Relaxed structures from a DFT study of gaseous Zn(OH)2; name: dihydroxozinc

They can include metastable forms and fragments. An ion may have rearranged or come apart. Learned potentials proposed many of the starting structures.

The neutral form of Zn(OH)2 (2 H, 2 O and 1 Zn atoms, singlet), relaxed in ωB97X-D3(BJ):
5
pbc="F F F"
Zn 0.055 -0.164 0.005
O 0.247 -0.233 -1.752
H 0.68 0.522 -2.156
O -0.087 -0.243 1.766
H -0.895 0.118 2.137

The cation of Zn(OH)2 (2 H, 2 O and 1 Zn atoms, charge +1, doublet), relaxed in ωB97X-D3(BJ):
5
pbc="F F F"
Zn 0.052 0.047 -0.067
O 0.169 -0.206 -1.774
H 0.727 0.369 -2.311
O -0.186 0.189 1.805
H -0.761 -0.399 2.347

The anion of Zn(OH)2 (2 H, 2 O and 1 Zn atoms, charge -1, doublet), relaxed in ωB97X-D3(BJ):
5
pbc="F F F"
Zn -0.72 -0.413 -0.189
O 0.19 -0.089 -1.829
H 1.007 0.37 -1.61
O 0.051 0.188 1.451
H -0.528 -0.057 2.177
